Relaxed surfaces of GaGe3O4Sc4 (P-42m)

Miller indices refer to the conventional cell with roughly a = 5.2 Å, c = 6.8 Å. A slab's termination, or an adsorbate's site, needn't be the most stable one. Unless it was free, the lattice is the bulk crystal's, which may come from another functional.

A (111) slab (4 Ga, 12 Ge, 16 O and 16 Sc atoms), relaxed in r2SCAN with the first 24 atoms held:
48
Lattice="7.4214 0 0 3.7107 7.7736 0 0 0 26.3123" pbc="T T F"
O 3.711 1.23 10.711
O 7.421 1.23 10.711
Ge 5.566 5.117 10.711
Ge 9.277 5.117 10.711
Sc 1.846 2.067 11.165
Sc 5.575 2.067 11.165
Sc 3.711 7.285 11.878
Sc 7.421 7.277 11.894
O 1.855 0.344 12.341
O 5.566 0.344 12.341
Ga 3.711 4.231 12.341
Ge 7.421 4.231 12.341
Ge 1.855 3.345 13.971
Ge 5.566 3.345 13.971
O 3.711 7.232 13.971
O 7.421 7.232 13.971
Sc 1.864 0.296 14.426
Sc 5.557 0.296 14.426
Sc 7.421 5.514 15.139
Sc 3.711 5.505 15.155
Ge 3.711 2.46 15.602
Ga 7.421 2.46 15.602
O 5.566 6.347 15.602
O 9.277 6.347 15.602
O 3.711 3.064 7.466
O 7.421 3.094 7.497
Ge 5.626 6.845 7.564
Ge 9.217 6.845 7.564
Sc 1.871 3.829 7.974
Sc 5.55 3.829 7.974
Sc 3.711 1.345 8.605
Sc 7.421 1.341 8.6
Ge 3.711 6.064 8.972
O 1.855 2.123 9.092
O 5.566 2.123 9.092
Ga 7.421 6.002 9.084
O 7.421 5.45 17.217
O 3.711 5.487 17.218
Ge 1.781 1.593 17.295
Ge 5.64 1.593 17.295
Sc 5.569 6.245 17.705
Sc 9.274 6.245 17.705
Sc 3.711 3.781 18.297
Sc 7.421 3.765 18.376
Ga 3.711 0.663 18.617
Ge 7.421 0.734 18.84
O 5.553 4.527 18.84
O 9.29 4.527 18.84

A (001) slab (2 Ga, 6 Ge, 8 O and 8 Sc atoms), relaxed in r2SCAN with the first 10 atoms held:
24
Lattice="5.2478 0 0 0 5.2478 0 0 0 26.0988" pbc="T T F"
Ga 0 0 11.818
Ge 2.624 0 11.818
Ge 0 2.624 11.818
Ge 2.624 2.624 11.818
Sc 1.318 1.318 14.281
Sc 3.929 3.929 14.281
O 0 0 15.233
O 2.624 0 15.233
O 0 2.624 15.233
O 2.624 2.624 15.233
Sc 1.292 1.292 7.621
Sc 3.955 3.955 7.621
O 2.624 0 8.406
O 0 2.624 8.406
O 2.624 2.624 8.364
O 0 0 8.465
Sc 3.907 1.341 9.476
Sc 1.341 3.907 9.476
Sc 3.93 1.318 16.168
Sc 1.318 3.93 16.168
Ge 2.624 0 18.68
Ge 0 2.624 18.68
Ga 0 0 18.843
Ge 2.624 2.624 18.79

A (112) slab (5 Ga, 15 Ge, 20 O and 20 Sc atoms), relaxed in r2SCAN with the first 20 atoms held:
60
Lattice="7.4214 0 0 0 10.0865 0 0 0 26.2084" pbc="T T F"
O 1.855 0.948 11.219
O 5.566 0.948 11.219
Ge 1.855 5.991 11.219
Ge 5.566 5.991 11.219
Ga 0 4.626 12.476
Ge 3.711 4.626 12.476
O 0 9.669 12.476
O 3.711 9.669 12.476
Sc 0 7.666 13.025
Sc 3.711 7.652 13.038
Sc 1.846 0.228 13.177
Sc 5.575 0.228 13.177
Ge 1.855 3.261 13.732
Ge 5.566 3.261 13.732
O 1.855 8.304 13.732
O 5.566 8.304 13.732
Ge 0 1.896 14.989
Ga 3.711 1.896 14.989
O 0 6.939 14.989
O 3.711 6.939 14.989
Ga 0 0.184 7.489
Ge 3.711 0.154 7.532
O 0 5.066 7.499
O 3.711 5.1 7.558
Sc 0 3.102 8.116
Sc 3.711 3.104 8.134
Sc 1.831 5.672 8.236
Sc 5.59 5.672 8.236
Ge 1.895 8.794 8.456
Ge 5.527 8.794 8.456
O 1.852 3.635 8.702
O 5.569 3.635 8.702
Ge 0 7.465 9.902
Ga 3.711 7.452 9.939
O 0 2.329 9.997
O 3.711 2.359 10.017
Sc 0 0.259 10.549
Sc 3.711 0.292 10.533
Sc 1.86 2.953 10.74
Sc 5.562 2.953 10.74
Sc 3.711 4.933 15.429
Sc 0 4.913 15.466
Sc 1.856 7.592 15.671
Sc 5.566 7.592 15.671
O 1.86 5.524 16.155
O 5.561 5.524 16.155
Ge 1.868 0.43 16.337
Ge 5.554 0.43 16.337
O 0 4.313 17.512
O 3.711 4.26 17.479
Ga 0 9.178 17.749
Ge 3.711 9.145 17.919
Sc 0 2.296 17.962
Sc 3.711 2.255 18.031
Sc 1.868 4.849 18.064
Sc 5.554 4.849 18.064
O 1.852 2.868 18.696
O 5.569 2.868 18.696
Ge 1.824 7.724 18.681
Ge 5.598 7.724 18.681

A (101) slab (3 Ga, 9 Ge, 12 O and 12 Sc atoms), relaxed in r2SCAN with the first 12 atoms held:
36
Lattice="5.2478 0 0 0 8.6139 0 0 0 26.2238" pbc="T T F"
Sc 3.929 8.078 11.611
Ga 0 2.22 12.066
Ge 2.624 2.22 12.066
O 0 6.527 12.066
O 2.624 6.527 12.066
Sc 3.929 4.976 12.521
Sc 1.318 6.487 13.682
Ge 0 0.621 14.147
Ge 2.624 0.621 14.147
O 0 4.928 14.147
O 2.624 4.928 14.147
Sc 1.318 3.37 14.612
Ge 2.822 5.465 7.642
Sc 3.853 2.572 7.752
Ga 0.205 5.201 7.81
O 2.594 1.113 7.899
O 5.131 1.116 7.908
Sc 3.863 8.207 8.408
Sc 1.255 1.084 9.395
Ge 2.681 4.031 9.841
O 5.22 8.082 9.949
Ge 0.047 3.799 10.023
O 2.594 8.13 9.99
Sc 1.324 6.558 10.468
Sc 3.929 4.882 15.759
O 2.627 3.333 16.236
Ga 5.243 7.597 16.22
O 0.005 3.351 16.25
Ge 2.618 7.547 16.303
Sc 3.952 1.763 16.806
Sc 1.335 3.261 17.81
O 0.091 1.691 18.28
O 2.624 1.748 18.329
Ge 5.215 6.163 18.366
Sc 1.388 0.267 18.492
Ge 2.584 6.028 18.469

A (001) slab (4 Ga, 12 Ge, 16 O and 16 Sc atoms), relaxed in r2SCAN:
48
Lattice="5.2478 0 0 0 10.4955 0 0 0 28.5616" pbc="T T F"
Ga 5.11 9.293 7.57
Ge 2.681 10.257 7.616
Ge 2.743 7.779 7.754
Ge 0.501 6.77 7.874
Sc 3.811 1.231 9.865
Sc 1.189 4.269 9.892
Sc 4.002 6.794 10.143
Sc 1.35 9.231 10.112
O 2.51 2.758 10.497
O 5.138 2.773 10.491
O 5.207 0.132 10.847
O 2.601 5.383 10.783
O 2.593 0.149 11.016
O 5.23 5.363 11.027
O 0.031 8.021 11.15
O 2.666 8.013 11.119
Sc 1.228 1.559 11.694
Sc 3.825 3.949 11.7
Sc 1.364 6.678 12.016
Sc 3.941 9.355 12.042
Ge 2.593 2.72 14.065
Ge 5.21 2.747 14.093
Ge 2.627 5.343 14.211
Ga 0.058 0.128 14.265
Ga 5.19 5.376 14.297
Ge 2.621 0.096 14.351
Ge 0.037 7.995 14.469
Ge 2.655 7.967 14.497
Sc 3.883 1.43 16.546
Sc 1.307 4.107 16.52
Sc 4.02 6.807 16.867
Sc 1.423 9.196 16.862
O 2.582 2.766 17.443
O 5.216 2.773 17.412
O 0.018 0.115 17.535
O 2.655 5.397 17.546
O 0.041 5.379 17.714
O 2.646 0.135 17.779
O 0.11 8.021 18.07
O 2.738 8.005 18.064
Sc 1.245 1.547 18.418
Sc 3.898 3.983 18.449
Sc 1.436 6.479 18.697
Sc 4.059 9.517 18.67
Ge 4.747 1.522 20.687
Ge 2.505 2.531 20.808
Ge 2.567 5.009 20.945
Ga 0.138 4.045 20.992
